Relaxed structures from a DFT study of Cl at the Σ3 (111)[1-10] symmetric tilt grain boundary in fcc Cu

They can include metastable forms and reference structures, such as a clean host or a free molecule. Learned potentials proposed many of the starting structures, and made any amorphous part.

A periodic cell (1 Cl and 143 Cu atoms), relaxed in r2SCAN with the first 12 atoms held:
144
Lattice="7.5851 -4.3793 0 7.5851 4.3793 0 0 0 24.7719" pbc="T T T"
Cu 5.057 -2.19 0
Cu 7.585 -2.19 0
Cu 10.113 -2.19 0
Cu 1.264 0 0
Cu 3.793 0 0
Cu 6.321 0 0
Cu 8.849 0 0
Cu 11.378 0 0
Cu 13.906 0 0
Cu 5.057 2.19 0
Cu 7.585 2.19 0
Cu 10.113 2.19 0
Cu 6.315 -2.916 2.061
Cu 8.844 -2.916 2.061
Cu 2.523 -0.727 2.061
Cu 5.051 -0.727 2.062
Cu 7.58 -0.727 2.063
Cu 10.109 -0.727 2.062
Cu 12.637 -0.727 2.063
Cu 3.788 1.464 2.061
Cu 6.316 1.462 2.062
Cu 8.844 1.462 2.061
Cu 11.372 1.463 2.062
Cu 7.58 3.652 2.061
Cu 7.575 -3.644 4.116
Cu 3.783 -1.454 4.118
Cu 6.31 -1.454 4.118
Cu 8.84 -1.455 4.119
Cu 11.37 -1.455 4.119
Cu 2.52 0.736 4.117
Cu 5.048 0.736 4.119
Cu 7.577 0.735 4.119
Cu 10.104 0.734 4.119
Cu 12.632 0.736 4.118
Cu 6.312 2.925 4.119
Cu 8.84 2.924 4.117
Cu 5.04 -2.18 6.176
Cu 7.571 -2.182 6.175
Cu 10.101 -2.182 6.176
Cu 1.252 0.007 6.172
Cu 3.78 0.008 6.175
Cu 6.308 0.007 6.176
Cu 8.836 0.004 6.177
Cu 11.365 0.008 6.176
Cu 13.893 0.008 6.175
Cu 5.047 2.199 6.177
Cu 7.572 2.197 6.177
Cu 10.1 2.197 6.175
Cu 6.29 -2.901 8.222
Cu 8.831 -2.905 8.23
Cu 2.514 -0.721 8.23
Cu 5.04 -0.719 8.239
Cu 7.566 -0.72 8.239
Cu 10.098 -0.721 8.24
Cu 12.624 -0.718 8.239
Cu 3.788 1.477 8.223
Cu 6.306 1.469 8.24
Cu 8.832 1.455 8.223
Cu 11.36 1.468 8.239
Cu 7.564 3.659 8.23
Cu 7.522 -3.613 10.241
Cu 2.545 0.765 10.24
Cu 8.828 2.887 10.239
Cu 3.776 -1.45 10.302
Cu 6.296 -1.444 10.301
Cu 8.827 -1.445 10.305
Cu 11.36 -1.445 10.303
Cu 5.042 0.743 10.301
Cu 7.564 0.738 10.302
Cu 10.095 0.737 10.301
Cu 12.616 0.744 10.301
Cu 6.297 2.932 10.305
Cu 5.028 -2.173 12.387
Cu 7.518 -2.117 12.386
Cu 10.131 -2.116 12.388
Cl 1.26 0.002 12.374
Cu 3.846 0.019 12.389
Cu 6.297 0.014 12.387
Cu 8.825 0.006 12.387
Cu 11.354 0.014 12.387
Cu 13.81 0.022 12.386
Cu 7.53 2.137 12.388
Cu 10.123 2.134 12.389
Cu 5.039 2.208 12.387
Cu 7.527 -3.616 14.531
Cu 3.775 -1.45 14.47
Cu 6.297 -1.445 14.473
Cu 8.827 -1.446 14.468
Cu 11.361 -1.446 14.471
Cu 5.042 0.742 14.473
Cu 7.565 0.738 14.471
Cu 10.095 0.736 14.473
Cu 12.617 0.743 14.473
Cu 2.546 0.763 14.533
Cu 6.298 2.932 14.468
Cu 8.83 2.887 14.533
Cu 8.832 -2.906 16.543
Cu 2.515 -0.722 16.543
Cu 5.04 -0.719 16.534
Cu 7.566 -0.721 16.534
Cu 10.098 -0.722 16.533
Cu 12.624 -0.717 16.534
Cu 6.306 1.469 16.533
Cu 11.361 1.469 16.534
Cu 7.565 3.657 16.543
Cu 6.291 -2.902 16.552
Cu 3.789 1.477 16.55
Cu 8.833 1.454 16.55
Cu 5.04 -2.18 18.597
Cu 7.572 -2.183 18.598
Cu 10.102 -2.182 18.596
Cu 1.253 0.007 18.6
Cu 3.78 0.008 18.597
Cu 6.307 0.008 18.597
Cu 8.836 0.003 18.597
Cu 11.364 0.008 18.597
Cu 13.894 0.008 18.598
Cu 5.048 2.2 18.597
Cu 7.573 2.196 18.596
Cu 10.1 2.196 18.597
Cu 7.576 -3.644 20.656
Cu 3.782 -1.454 20.655
Cu 6.31 -1.454 20.653
Cu 8.84 -1.455 20.655
Cu 11.369 -1.454 20.653
Cu 2.52 0.736 20.656
Cu 5.048 0.737 20.654
Cu 7.576 0.735 20.653
Cu 10.103 0.734 20.654
Cu 12.632 0.737 20.653
Cu 6.312 2.925 20.655
Cu 8.84 2.924 20.656
Cu 6.315 -2.916 22.71
Cu 8.844 -2.916 22.711
Cu 2.523 -0.727 22.712
Cu 5.051 -0.726 22.71
Cu 7.58 -0.727 22.709
Cu 10.108 -0.727 22.71
Cu 12.637 -0.727 22.709
Cu 3.788 1.464 22.712
Cu 6.316 1.463 22.71
Cu 8.843 1.462 22.712
Cu 11.371 1.462 22.71
Cu 7.58 3.653 22.711

A periodic cell (1 Cl and 143 Cu atoms), relaxed in r2SCAN with the first 12 atoms held:
144
Lattice="7.5851 -4.3793 0 7.5851 4.3793 0 0 0 24.7719" pbc="T T T"
Cu 5.057 -2.19 0
Cu 7.585 -2.19 0
Cu 10.113 -2.19 0
Cu 1.264 0 0
Cu 3.793 0 0
Cu 6.321 0 0
Cu 8.849 0 0
Cu 11.378 0 0
Cu 13.906 0 0
Cu 5.057 2.19 0
Cu 7.585 2.19 0
Cu 10.113 2.19 0
Cu 6.316 -2.916 2.062
Cu 8.844 -2.916 2.062
Cu 2.524 -0.728 2.062
Cu 5.051 -0.727 2.061
Cu 7.58 -0.727 2.062
Cu 10.109 -0.728 2.062
Cu 12.638 -0.728 2.063
Cu 3.789 1.463 2.062
Cu 6.317 1.463 2.062
Cu 8.846 1.462 2.063
Cu 11.373 1.462 2.062
Cu 7.581 3.652 2.062
Cu 7.574 -3.643 4.119
Cu 3.782 -1.454 4.119
Cu 6.307 -1.452 4.116
Cu 8.838 -1.454 4.118
Cu 11.368 -1.454 4.12
Cu 2.519 0.736 4.116
Cu 5.047 0.736 4.119
Cu 7.575 0.735 4.117
Cu 10.103 0.731 4.118
Cu 12.632 0.736 4.117
Cu 6.315 2.928 4.118
Cu 8.839 2.925 4.12
Cu 5.04 -2.182 6.182
Cu 7.554 -2.172 6.165
Cu 10.097 -2.176 6.174
Cu 1.244 0.008 6.174
Cu 3.778 0.008 6.174
Cu 6.306 0.01 6.182
Cu 8.831 0.01 6.182
Cu 11.363 0.009 6.182
Cu 13.888 0.011 6.182
Cu 5.054 2.207 6.165
Cu 7.57 2.198 6.182
Cu 10.097 2.184 6.165
Cu 6.298 -2.907 8.246
Cu 8.791 -2.886 8.183
Cu 2.508 -0.759 8.184
Cu 5.041 -0.721 8.244
Cu 7.563 -0.716 8.246
Cu 10.093 -0.714 8.245
Cu 12.624 -0.716 8.246
Cu 3.808 1.492 8.184
Cu 6.305 1.471 8.246
Cu 8.828 1.469 8.246
Cu 11.36 1.468 8.246
Cu 7.562 3.659 8.245
Cu 7.491 -3.633 10.321
Cu 3.806 -1.509 10.324
Cu 6.297 -1.446 10.326
Cu 8.788 -1.387 10.321
Cu 11.392 -1.387 10.323
Cu 5.106 0.743 10.324
Cu 7.563 0.742 10.325
Cu 10.091 0.741 10.326
Cu 12.62 0.743 10.325
Cu 6.3 2.933 10.326
Cu 8.794 2.871 10.323
Cl 2.505 0.743 10.387
Cu 5.032 -2.179 12.409
Cu 7.55 -2.17 12.416
Cu 6.3 0.017 12.409
Cu 8.819 0.017 12.408
Cu 11.357 0.017 12.408
Cu 13.877 0.018 12.408
Cu 5.041 2.208 12.415
Cu 7.56 2.199 12.408
Cu 10.09 2.194 12.415
Cu 10.089 -2.127 12.478
Cu 1.198 -0.01 12.478
Cu 3.812 -0.011 12.479
Cu 7.558 -3.628 14.488
Cu 3.768 -1.459 14.487
Cu 6.292 -1.443 14.484
Cu 8.818 -1.447 14.488
Cu 11.369 -1.447 14.487
Cu 2.508 0.742 14.484
Cu 7.564 0.741 14.476
Cu 10.093 0.731 14.483
Cu 12.622 0.743 14.476
Cu 5.043 0.751 14.487
Cu 6.309 2.937 14.483
Cu 8.834 2.921 14.487
Cu 6.305 -2.909 16.54
Cu 8.836 -2.912 16.544
Cu 2.513 -0.721 16.543
Cu 5.038 -0.719 16.54
Cu 7.568 -0.721 16.54
Cu 10.099 -0.725 16.54
Cu 12.627 -0.719 16.538
Cu 3.778 1.469 16.543
Cu 6.306 1.47 16.538
Cu 8.833 1.467 16.538
Cu 11.362 1.468 16.538
Cu 7.573 3.66 16.54
Cu 5.044 -2.182 18.596
Cu 7.572 -2.182 18.598
Cu 10.101 -2.182 18.601
Cu 1.252 0.007 18.601
Cu 3.779 0.008 18.601
Cu 6.308 0.007 18.596
Cu 8.837 0.008 18.595
Cu 11.363 0.008 18.595
Cu 13.893 0.007 18.595
Cu 5.044 2.198 18.598
Cu 7.571 2.199 18.595
Cu 10.1 2.197 18.598
Cu 7.574 -3.643 20.654
Cu 3.782 -1.455 20.656
Cu 6.309 -1.453 20.656
Cu 8.838 -1.453 20.654
Cu 11.367 -1.452 20.655
Cu 2.518 0.736 20.658
Cu 5.047 0.737 20.656
Cu 7.575 0.737 20.652
Cu 10.102 0.736 20.656
Cu 12.63 0.735 20.652
Cu 6.31 2.926 20.656
Cu 8.838 2.925 20.655
Cu 6.314 -2.917 22.71
Cu 8.842 -2.915 22.71
Cu 2.523 -0.727 22.712
Cu 5.051 -0.726 22.712
Cu 7.58 -0.725 22.71
Cu 10.108 -0.727 22.711
Cu 12.636 -0.726 22.71
Cu 3.788 1.464 22.712
Cu 6.316 1.464 22.711
Cu 8.843 1.463 22.711
Cu 11.371 1.462 22.711
Cu 7.58 3.653 22.71

A periodic cell (1 Cl and 144 Cu atoms), relaxed in r2SCAN with the first 12 atoms held:
145
Lattice="7.5851 -4.3793 0 7.5851 4.3793 0 0 0 24.7719" pbc="T T T"
Cu 5.057 -2.19 0
Cu 7.585 -2.19 0
Cu 10.113 -2.19 0
Cu 1.264 0 0
Cu 3.793 0 0
Cu 6.321 0 0
Cu 8.849 0 0
Cu 11.378 0 0
Cu 13.906 0 0
Cu 5.057 2.19 0
Cu 7.585 2.19 0
Cu 10.113 2.19 0
Cu 6.314 -2.913 2.046
Cu 8.845 -2.913 2.043
Cu 2.523 -0.724 2.044
Cu 5.05 -0.723 2.048
Cu 7.58 -0.726 2.047
Cu 10.112 -0.725 2.048
Cu 12.64 -0.723 2.048
Cu 3.79 1.466 2.047
Cu 6.317 1.463 2.049
Cu 8.845 1.462 2.05
Cu 11.371 1.464 2.049
Cu 7.582 3.653 2.044
Cu 7.577 -3.639 4.078
Cu 3.774 -1.447 4.087
Cu 6.303 -1.446 4.087
Cu 8.843 -1.45 4.084
Cu 11.379 -1.446 4.09
Cu 2.52 0.742 4.081
Cu 5.049 0.742 4.096
Cu 7.575 0.73 4.094
Cu 10.106 0.733 4.098
Cu 12.632 0.744 4.092
Cu 6.319 2.929 4.088
Cu 8.841 2.922 4.085
Cu 5.014 -2.154 6.124
Cu 7.566 -2.169 6.11
Cu 10.111 -2.167 6.114
Cu 1.252 0.009 6.108
Cu 3.773 0.021 6.134
Cu 8.838 0.002 6.149
Cu 13.899 0.019 6.125
Cu 5.07 2.221 6.138
Cu 7.58 2.177 6.129
Cu 10.092 2.186 6.139
Cu 6.293 0.012 6.151
Cu 11.383 0.018 6.153
Cu 8.836 -2.896 8.123
Cu 6.237 -2.841 8.107
Cu 3.832 1.53 8.135
Cu 7.587 3.6 8.124
Cu 2.496 -0.758 8.151
Cu 5.004 -0.688 8.227
Cu 7.531 -0.71 8.181
Cu 10.142 -0.707 8.18
Cu 12.667 -0.686 8.233
Cu 8.835 1.442 8.222
Cu 6.315 1.471 8.215
Cu 11.35 1.479 8.214
Cu 7.331 -3.717 9.953
Cu 2.725 0.685 10.022
Cu 8.841 -1.278 10.115
Cu 3.775 -1.466 10.306
Cu 6.281 -1.433 10.301
Cu 11.381 -1.43 10.307
Cu 5.082 0.753 10.305
Cu 7.557 0.757 10.309
Cu 10.104 0.761 10.306
Cu 12.572 0.759 10.311
Cu 6.298 2.903 10.31
Cu 8.83 2.914 10.295
Cl 8.762 -3.088 11.46
Cu 4.982 -2.152 12.403
Cu 3.766 0.022 12.404
Cu 8.832 0.007 12.399
Cu 11.414 0.044 12.402
Cu 13.895 0.021 12.404
Cu 6.237 0.062 12.399
Cu 7.551 2.129 12.399
Cu 10.115 2.117 12.394
Cu 5.086 2.23 12.402
Cu 10.296 -2.034 12.648
Cu 7.345 -1.989 12.693
Cu 1.275 -0.331 12.839
Cu 3.715 -1.438 14.48
Cu 7.55 0.674 14.488
Cu 10.111 0.681 14.491
Cu 5.014 0.768 14.489
Cu 12.646 0.767 14.486
Cu 6.353 2.938 14.48
Cu 7.548 -3.633 14.609
Cu 8.837 -1.45 14.594
Cu 6.206 -1.412 14.617
Cu 11.439 -1.418 14.592
Cu 2.534 0.753 14.613
Cu 8.827 2.775 14.69
Cu 6.311 1.462 16.538
Cu 11.357 1.467 16.539
Cu 6.291 -2.906 16.616
Cu 8.834 -2.919 16.626
Cu 2.509 -0.734 16.623
Cu 5.001 -0.705 16.587
Cu 7.556 -0.738 16.61
Cu 10.116 -0.736 16.607
Cu 12.66 -0.707 16.577
Cu 8.834 1.395 16.622
Cu 3.793 1.477 16.615
Cu 7.571 3.642 16.623
Cu 5.031 -2.181 18.631
Cu 3.777 0.007 18.648
Cu 6.3 0.007 18.627
Cu 11.374 0.009 18.625
Cu 13.896 0.005 18.648
Cu 5.058 2.199 18.629
Cu 7.571 2.178 18.637
Cu 10.102 2.179 18.636
Cu 7.569 -2.191 18.655
Cu 10.105 -2.189 18.653
Cu 1.251 -0.002 18.659
Cu 8.838 -0.016 18.655
Cu 7.574 -3.649 20.692
Cu 3.778 -1.458 20.683
Cu 6.307 -1.456 20.679
Cu 8.84 -1.462 20.694
Cu 11.372 -1.454 20.678
Cu 2.519 0.731 20.692
Cu 5.046 0.737 20.681
Cu 7.572 0.727 20.683
Cu 10.107 0.727 20.682
Cu 12.632 0.736 20.681
Cu 6.315 2.921 20.683
Cu 8.838 2.915 20.683
Cu 6.314 -2.917 22.726
Cu 8.843 -2.92 22.729
Cu 2.522 -0.73 22.728
Cu 5.05 -0.727 22.722
Cu 7.578 -0.73 22.726
Cu 10.11 -0.729 22.726
Cu 12.637 -0.728 22.723
Cu 3.788 1.463 22.727
Cu 6.316 1.461 22.725
Cu 8.844 1.458 22.724
Cu 11.372 1.46 22.725
Cu 7.58 3.649 22.727

A slab (1 Cl and 144 Cu atoms), relaxed in r2SCAN with the first 12 atoms held:
145
Lattice="7.5851 -4.3793 0 7.5851 4.3793 0 0 0 35.64" pbc="T T F"
Cu 5.057 -2.19 18.85
Cu 7.586 -2.19 18.85
Cu 10.114 -2.19 18.85
Cu 1.265 0 18.85
Cu 3.793 0 18.85
Cu 6.322 0 18.85
Cu 8.85 0 18.85
Cu 11.378 0 18.85
Cu 13.907 0 18.85
Cu 5.057 2.189 18.85
Cu 7.586 2.189 18.85
Cu 10.114 2.189 18.85
Cl 2.531 -0.731 4.616
Cu 1.217 0.027 6.429
Cu 3.841 0.027 6.43
Cu 10.114 2.134 6.429
Cu 5.091 -2.21 6.514
Cu 7.584 -2.176 6.495
Cu 10.115 -2.152 6.513
Cu 6.336 -0.006 6.495
Cu 8.839 -0.011 6.494
Cu 11.39 -0.01 6.495
Cu 13.893 -0.006 6.495
Cu 5.061 2.204 6.494
Cu 7.553 2.17 6.513
Cu 7.605 -3.661 8.503
Cu 3.785 -1.456 8.507
Cu 6.319 -1.458 8.54
Cu 8.849 -1.464 8.54
Cu 11.379 -1.463 8.539
Cu 2.529 0.72 8.506
Cu 5.038 0.718 8.502
Cu 7.589 0.73 8.539
Cu 12.639 0.731 8.54
Cu 10.114 0.752 8.502
Cu 6.324 2.921 8.54
Cu 8.858 2.924 8.506
Cu 6.333 -2.927 10.575
Cu 8.856 -2.924 10.587
Cu 2.531 -0.731 10.584
Cu 5.055 -0.733 10.587
Cu 7.588 -0.731 10.586
Cu 10.117 -0.721 10.575
Cu 12.645 -0.732 10.586
Cu 3.792 1.455 10.587
Cu 6.315 1.453 10.575
Cu 8.853 1.463 10.587
Cu 11.38 1.462 10.587
Cu 7.592 3.645 10.587
Cu 5.062 -2.193 12.647
Cu 7.586 -2.19 12.649
Cu 10.115 -2.186 12.646
Cu 6.322 -0.001 12.648
Cu 8.85 -0.001 12.648
Cu 11.379 -0.001 12.648
Cu 13.907 -0.001 12.649
Cu 5.058 2.19 12.648
Cu 7.583 2.187 12.646
Cu 1.266 -0.001 12.651
Cu 3.793 -0.001 12.651
Cu 10.115 2.19 12.651
Cu 7.584 -3.649 14.715
Cu 3.794 -1.46 14.714
Cu 6.321 -1.458 14.717
Cu 8.848 -1.459 14.716
Cu 11.378 -1.46 14.716
Cu 2.528 0.732 14.714
Cu 5.057 0.731 14.714
Cu 7.586 0.73 14.716
Cu 10.113 0.729 14.714
Cu 12.64 0.729 14.717
Cu 6.32 2.92 14.716
Cu 8.847 2.919 14.714
Cu 6.319 -2.918 16.779
Cu 8.848 -2.919 16.779
Cu 2.527 -0.729 16.777
Cu 5.055 -0.728 16.78
Cu 7.584 -0.729 16.782
Cu 10.112 -0.729 16.78
Cu 12.641 -0.729 16.782
Cu 3.792 1.461 16.78
Cu 6.32 1.461 16.78
Cu 8.848 1.46 16.78
Cu 11.376 1.46 16.78
Cu 7.584 3.651 16.78
Cu 6.322 -2.92 20.92
Cu 8.851 -2.92 20.92
Cu 2.53 -0.73 20.919
Cu 5.058 -0.73 20.92
Cu 7.587 -0.73 20.921
Cu 10.115 -0.731 20.92
Cu 12.643 -0.731 20.921
Cu 3.794 1.459 20.92
Cu 6.322 1.459 20.92
Cu 8.851 1.459 20.92
Cu 11.379 1.459 20.921
Cu 7.587 3.649 20.92
Cu 7.587 -3.65 22.985
Cu 3.794 -1.46 22.985
Cu 6.323 -1.461 22.985
Cu 8.851 -1.461 22.985
Cu 11.38 -1.461 22.985
Cu 2.53 0.729 22.985
Cu 5.059 0.729 22.985
Cu 7.587 0.729 22.985
Cu 10.116 0.729 22.985
Cu 12.644 0.729 22.985
Cu 6.323 2.919 22.985
Cu 8.851 2.919 22.985
Cu 5.058 -2.19 25.05
Cu 7.586 -2.19 25.05
Cu 10.115 -2.19 25.05
Cu 1.265 0 25.05
Cu 3.794 0 25.05
Cu 6.322 0 25.05
Cu 8.851 0 25.05
Cu 11.379 0 25.05
Cu 13.907 0 25.05
Cu 5.058 2.189 25.05
Cu 7.587 2.189 25.05
Cu 10.115 2.189 25.05
Cu 6.32 -2.918 27.109
Cu 8.848 -2.918 27.109
Cu 2.527 -0.729 27.109
Cu 5.056 -0.729 27.11
Cu 7.584 -0.729 27.109
Cu 10.113 -0.729 27.109
Cu 12.641 -0.729 27.109
Cu 3.792 1.461 27.109
Cu 6.32 1.461 27.109
Cu 8.848 1.461 27.109
Cu 11.377 1.461 27.109
Cu 7.584 3.651 27.109
Cu 7.587 -3.65 29.151
Cu 3.794 -1.46 29.151
Cu 6.322 -1.46 29.151
Cu 8.851 -1.46 29.151
Cu 11.379 -1.46 29.151
Cu 2.53 0.73 29.151
Cu 5.058 0.73 29.151
Cu 7.587 0.73 29.151
Cu 10.115 0.73 29.151
Cu 12.643 0.73 29.151
Cu 6.323 2.919 29.151
Cu 8.851 2.919 29.151

A slab (1 Cl and 144 Cu atoms), relaxed in r2SCAN with the first 12 atoms held:
145
Lattice="7.5851 -4.3793 0 7.5851 4.3793 0 0 0 35.64" pbc="T T F"
Cu 5.057 -2.19 18.85
Cu 7.586 -2.19 18.85
Cu 10.114 -2.19 18.85
Cu 1.265 0 18.85
Cu 3.793 0 18.85
Cu 6.322 0 18.85
Cu 8.85 0 18.85
Cu 11.378 0 18.85
Cu 13.907 0 18.85
Cu 5.057 2.189 18.85
Cu 7.586 2.189 18.85
Cu 10.114 2.189 18.85
Cu 5.062 -2.185 6.482
Cu 7.591 -2.185 6.482
Cu 10.119 -2.184 6.482
Cu 1.27 0.005 6.482
Cu 3.798 0.005 6.482
Cu 6.327 0.005 6.482
Cu 8.855 0.005 6.482
Cu 11.383 0.005 6.482
Cu 13.912 0.005 6.482
Cu 5.062 2.195 6.482
Cu 7.591 2.195 6.482
Cu 10.119 2.195 6.482
Cu 7.589 -3.644 8.524
Cu 3.797 -1.454 8.524
Cu 6.325 -1.454 8.524
Cu 8.854 -1.454 8.523
Cu 11.382 -1.454 8.524
Cu 2.533 0.735 8.523
Cu 5.061 0.735 8.524
Cu 7.589 0.735 8.524
Cu 10.118 0.735 8.524
Cu 12.646 0.735 8.524
Cu 6.325 2.925 8.524
Cu 8.853 2.925 8.524
Cu 6.328 -2.916 10.583
Cu 8.856 -2.916 10.582
Cu 2.535 -0.727 10.583
Cu 5.064 -0.727 10.583
Cu 7.592 -0.727 10.583
Cu 10.12 -0.727 10.583
Cu 12.649 -0.727 10.583
Cu 3.799 1.463 10.583
Cu 6.328 1.463 10.584
Cu 8.856 1.463 10.583
Cu 11.384 1.463 10.584
Cu 7.592 3.653 10.583
Cu 5.062 -2.186 12.649
Cu 7.59 -2.187 12.648
Cu 10.118 -2.187 12.648
Cu 1.269 0.003 12.648
Cu 3.798 0.003 12.649
Cu 6.326 0.003 12.648
Cu 8.854 0.003 12.649
Cu 11.383 0.003 12.648
Cu 13.911 0.003 12.649
Cu 5.062 2.193 12.648
Cu 7.59 2.193 12.648
Cu 10.118 2.193 12.648
Cu 7.587 -3.647 14.715
Cu 3.794 -1.457 14.715
Cu 6.323 -1.457 14.715
Cu 8.851 -1.457 14.715
Cu 11.379 -1.457 14.715
Cu 2.53 0.733 14.715
Cu 5.059 0.733 14.715
Cu 7.587 0.733 14.715
Cu 10.116 0.733 14.714
Cu 12.643 0.733 14.715
Cu 6.323 2.922 14.715
Cu 8.851 2.923 14.715
Cu 6.321 -2.917 16.78
Cu 8.849 -2.917 16.78
Cu 2.528 -0.728 16.78
Cu 5.057 -0.728 16.778
Cu 7.585 -0.727 16.78
Cu 10.114 -0.727 16.78
Cu 12.642 -0.728 16.779
Cu 3.793 1.462 16.78
Cu 6.321 1.462 16.78
Cu 8.849 1.462 16.779
Cu 11.378 1.462 16.78
Cu 7.585 3.651 16.78
Cu 6.321 -2.92 20.92
Cu 8.85 -2.92 20.92
Cu 2.53 -0.731 20.921
Cu 5.058 -0.731 20.92
Cu 7.586 -0.729 20.92
Cu 10.115 -0.729 20.921
Cu 12.643 -0.731 20.921
Cu 3.794 1.459 20.921
Cu 6.322 1.46 20.919
Cu 8.85 1.459 20.921
Cu 11.378 1.459 20.919
Cu 7.585 3.648 20.921
Cu 7.586 -3.65 22.986
Cu 3.796 -1.462 22.986
Cu 6.323 -1.461 22.985
Cu 8.851 -1.46 22.986
Cu 11.378 -1.461 22.984
Cu 2.53 0.729 22.985
Cu 5.06 0.728 22.986
Cu 7.586 0.732 22.986
Cu 10.115 0.732 22.986
Cu 12.641 0.728 22.986
Cu 6.32 2.917 22.986
Cu 8.851 2.92 22.985
Cu 3.795 -0.001 25.049
Cu 8.85 0 25.049
Cu 13.906 -0.001 25.049
Cu 5.065 -2.195 25.051
Cu 7.59 -2.192 25.054
Cu 10.111 -2.192 25.053
Cu 1.265 0.003 25.053
Cu 6.33 -0.004 25.051
Cu 11.372 -0.005 25.051
Cu 5.051 2.185 25.051
Cu 7.586 2.197 25.051
Cu 10.115 2.197 25.051
Cu 6.334 -2.926 27.125
Cu 8.849 -2.919 27.139
Cu 2.526 -0.714 27.125
Cu 5.06 -0.732 27.092
Cu 7.597 -0.739 27.125
Cu 10.1 -0.738 27.125
Cu 12.637 -0.732 27.093
Cu 3.778 1.453 27.125
Cu 6.32 1.46 27.09
Cu 8.848 1.465 27.093
Cu 11.377 1.46 27.09
Cu 7.585 3.665 27.125
Cu 3.801 -1.472 29.136
Cu 6.292 -1.444 29.128
Cu 11.408 -1.444 29.129
Cu 5.071 0.728 29.136
Cu 7.58 0.741 29.137
Cu 10.12 0.742 29.137
Cu 12.629 0.728 29.136
Cu 6.314 2.907 29.137
Cu 8.85 2.885 29.129
Cu 7.547 -3.673 29.208
Cu 8.85 -1.415 29.208
Cu 2.567 0.707 29.207
Cl 8.849 -2.92 31.036

A slab (1 Cl and 143 Cu atoms), relaxed in r2SCAN with the first 12 atoms held:
144
Lattice="7.5851 -4.3793 0 7.5851 4.3793 0 0 0 35.64" pbc="T T F"
Cu 5.057 -2.19 18.85
Cu 7.586 -2.19 18.85
Cu 10.114 -2.19 18.85
Cu 1.265 0 18.85
Cu 3.793 0 18.85
Cu 6.322 0 18.85
Cu 8.85 0 18.85
Cu 11.378 0 18.85
Cu 13.907 0 18.85
Cu 5.057 2.189 18.85
Cu 7.586 2.189 18.85
Cu 10.114 2.189 18.85
Cu 5.054 -2.187 6.482
Cu 7.583 -2.187 6.482
Cu 10.111 -2.187 6.481
Cu 1.262 0.003 6.482
Cu 3.79 0.003 6.482
Cu 6.318 0.003 6.482
Cu 8.847 0.003 6.482
Cu 11.375 0.003 6.482
Cu 13.903 0.003 6.483
Cu 5.054 2.192 6.482
Cu 7.582 2.192 6.482
Cu 10.111 2.193 6.482
Cu 7.581 -3.646 8.524
Cu 3.789 -1.456 8.524
Cu 6.318 -1.457 8.524
Cu 8.846 -1.456 8.523
Cu 11.374 -1.456 8.524
Cu 2.525 0.733 8.524
Cu 5.053 0.733 8.524
Cu 7.582 0.733 8.524
Cu 10.11 0.733 8.524
Cu 12.638 0.733 8.524
Cu 6.317 2.923 8.524
Cu 8.846 2.923 8.524
Cu 6.321 -2.918 10.583
Cu 8.849 -2.918 10.583
Cu 2.528 -0.729 10.583
Cu 5.057 -0.729 10.583
Cu 7.585 -0.729 10.583
Cu 10.114 -0.729 10.583
Cu 12.642 -0.729 10.583
Cu 3.793 1.461 10.583
Cu 6.321 1.461 10.583
Cu 8.85 1.461 10.583
Cu 11.378 1.461 10.583
Cu 7.585 3.651 10.583
Cu 5.056 -2.188 12.648
Cu 7.585 -2.188 12.649
Cu 10.113 -2.189 12.648
Cu 1.264 0.001 12.649
Cu 3.792 0.001 12.649
Cu 6.321 0.001 12.649
Cu 8.849 0.001 12.649
Cu 11.377 0.001 12.648
Cu 13.906 0.001 12.649
Cu 5.057 2.191 12.649
Cu 7.585 2.191 12.648
Cu 10.113 2.191 12.649
Cu 7.583 -3.648 14.715
Cu 3.79 -1.458 14.715
Cu 6.319 -1.458 14.715
Cu 8.848 -1.458 14.715
Cu 11.376 -1.458 14.715
Cu 2.527 0.732 14.716
Cu 5.055 0.732 14.715
Cu 7.584 0.732 14.714
Cu 10.112 0.732 14.715
Cu 12.64 0.732 14.714
Cu 6.32 2.922 14.715
Cu 8.848 2.921 14.714
Cu 6.319 -2.918 16.78
Cu 8.848 -2.918 16.781
Cu 2.527 -0.729 16.78
Cu 5.055 -0.728 16.779
Cu 7.583 -0.728 16.779
Cu 10.112 -0.729 16.781
Cu 12.641 -0.728 16.78
Cu 3.791 1.461 16.781
Cu 6.32 1.461 16.78
Cu 8.848 1.461 16.78
Cu 11.377 1.461 16.78
Cu 7.584 3.651 16.78
Cu 6.322 -2.92 20.918
Cu 8.849 -2.921 20.923
Cu 2.529 -0.73 20.924
Cu 5.057 -0.73 20.92
Cu 7.586 -0.73 20.921
Cu 10.114 -0.73 20.92
Cu 12.643 -0.731 20.922
Cu 3.795 1.459 20.923
Cu 6.322 1.46 20.918
Cu 8.85 1.461 20.92
Cu 11.379 1.46 20.919
Cu 7.587 3.649 20.921
Cu 7.582 -3.651 22.99
Cu 3.795 -1.459 22.988
Cu 6.321 -1.461 22.983
Cu 8.851 -1.46 22.986
Cu 11.377 -1.459 22.987
Cu 2.529 0.731 22.987
Cu 5.062 0.728 22.99
Cu 7.585 0.731 22.983
Cu 10.114 0.732 22.981
Cu 12.643 0.732 22.984
Cu 6.322 2.918 22.983
Cu 8.848 2.92 22.989
Cu 7.588 -2.188 25.046
Cu 1.263 0.006 25.05
Cu 8.852 0.003 25.047
Cu 11.373 0.002 25.047
Cu 5.052 2.191 25.046
Cu 10.113 2.198 25.047
Cu 5.059 -2.188 25.052
Cu 10.112 -2.188 25.057
Cu 3.791 0.006 25.05
Cu 6.331 -0.006 25.059
Cu 13.894 -0.006 25.059
Cu 7.581 2.192 25.052
Cu 6.328 -2.912 27.093
Cu 8.865 -2.923 27.133
Cu 2.526 -0.697 27.131
Cu 5.043 -0.716 27.098
Cu 7.61 -0.741 27.133
Cu 10.112 -0.743 27.126
Cu 12.613 -0.74 27.135
Cu 3.772 1.457 27.134
Cu 6.309 1.467 27.092
Cu 8.849 1.462 27.09
Cu 11.374 1.463 27.09
Cu 7.595 3.663 27.098
Cu 7.547 -3.655 29.113
Cu 3.805 -1.467 29.107
Cu 6.303 -1.453 29.138
Cu 5.095 0.725 29.112
Cu 7.582 0.748 29.14
Cu 12.644 0.748 29.142
Cu 10.113 0.775 29.114
Cu 6.338 2.926 29.139
Cu 8.836 2.911 29.108
Cu 8.801 -1.445 29.198
Cu 11.425 -1.445 29.199
Cl 10.112 -2.227 30.863
